Relaxed structures: Im-3m W(110) on P2/c GdTaO4(010)

4 cells of W(110) on 1 of GdTaO4(010), with [1-13] along [100]; the film is strained by +1.1% and −4.7% in the plane and +1.6% along its normal. The learned potential PET-MAD placed the film on the substrate, for up to three pairs of terminations. DFT then relaxed up to 6 Å on each side of the interface, with the rest of the substrate held and the rest of the film rigid, and the same atoms of each slab alone.

The slab of P2/c GdTaO4(010) alone (8 Gd, 32 O and 8 Ta atoms), relaxed in r2SCAN+rVV10:
48
Lattice="5.141 0 0 0.6189 5.2896 0 0 0 34.56" pbc="T T F"
O 4.016 2.881 6.861
O 2.053 5.063 6.859
Gd 5.294 1.325 7.816
Ta 3.032 3.969 7.965
O 1.66 2.725 8.704
O 4.407 5.21 8.706
O 1.393 0.063 9.511
O 4.055 2.581 9.512
Ta 2.725 1.322 10.2
Gd 0.464 3.968 10.55
O 3.907 0.508 11.383
O 1.541 2.136 11.381
O 4.216 3.185 12.274
O 1.853 4.75 12.274
Gd 0.155 1.322 13.101
Ta 3.035 3.967 13.494
O 1.701 2.689 14.212
O 4.369 5.245 14.212
O 1.391 0.045 14.886
O 4.059 2.6 14.886
Ta 2.725 1.322 15.603
Gd 0.464 3.967 15.996
O 3.907 0.54 16.823
O 1.544 2.105 16.823
O 4.216 3.185 17.736
O 1.853 4.75 17.736
Gd 0.155 1.322 18.562
Ta 3.035 3.967 18.956
O 1.701 2.689 19.674
O 4.369 5.245 19.674
O 1.391 0.045 20.347
O 4.059 2.6 20.347
Ta 2.725 1.322 21.065
Gd 0.464 3.967 21.458
O 3.907 0.54 22.285
O 1.544 2.105 22.285
O 4.203 3.16 23.209
O 1.867 4.774 23.209
Gd 0.155 1.322 24.047
Ta 3.035 3.967 24.405
O 1.709 2.705 25.097
O 4.362 5.229 25.097
O 1.351 0.076 25.895
O 4.101 2.568 25.895
Ta 2.726 1.322 26.63
Gd 0.465 3.967 26.831
O 3.695 0.252 27.76
O 1.756 2.391 27.76
